Relaxed crystal structures

HfTeSe (Pnma), relaxed in r2SCAN:
{"group": "Pnma", "cell": {"a": 6.721, "b": 3.899, "c": 13.89}, "sites": [["Hf", "4c", 0.2414, 0.25, -0.0001], ["Se", "4c", 0.9124, 0.25, 0.8925], ["Te", "4c", 0.5807, 0.25, 0.1289]]}

HfPt2 (Pnma), relaxed in r2SCAN:
{"group": "Pnma", "cell": {"a": 5.689, "b": 4.117, "c": 8.627}, "sites": [["Hf", "4c", 0.1577, 0.25, 0.8947], ["Pt", "4c", 0.1187, 0.25, 0.2335], ["Pt", "4c", 0.1478, 0.25, 0.5721]]}

HfIrPt (Pnma), relaxed in r2SCAN:
{"group": "Pnma", "cell": {"a": 5.56, "b": 4.113, "c": 8.604}, "sites": [["Hf", "4c", 0.1567, 0.25, 0.8997], ["Pt", "4c", 0.1031, 0.25, 0.2408], ["Ir", "4c", 0.1432, 0.25, 0.5759]]}

HfTeS (Pnma), relaxed in r2SCAN:
{"group": "Pnma", "cell": {"a": 6.587, "b": 3.839, "c": 13.582}, "sites": [["Hf", "4c", 0.2364, 0.25, -0.0004], ["S", "4c", 0.9097, 0.25, 0.9014], ["Te", "4c", 0.5796, 0.25, 0.1341]]}

HfPoS (Pnma), relaxed in r2SCAN:
{"group": "Pnma", "cell": {"a": 6.633, "b": 3.868, "c": 13.785}, "sites": [["Hf", "4c", 0.2331, 0.25, -0.0009], ["S", "4c", 0.908, 0.25, 0.9038], ["Po", "4c", 0.5787, 0.25, 0.1401]]}

HfPSe (Pnma), relaxed in r2SCAN:
{"group": "Pnma", "cell": {"a": 7.136, "b": 3.534, "c": 11.981}, "sites": [["Hf", "4c", 0.2953, 0.25, -0.0256], ["P", "4c", 0.9393, 0.25, 0.9359], ["Se", "4c", 0.5264, 0.25, 0.1484]]}

HfPoSe (Pnma), relaxed in r2SCAN:
{"group": "Pnma", "cell": {"a": 6.776, "b": 3.93, "c": 14.071}, "sites": [["Hf", "4c", 0.2385, 0.25, -0.0005], ["Se", "4c", 0.9108, 0.25, 0.8951], ["Po", "4c", 0.5796, 0.25, 0.1352]]}
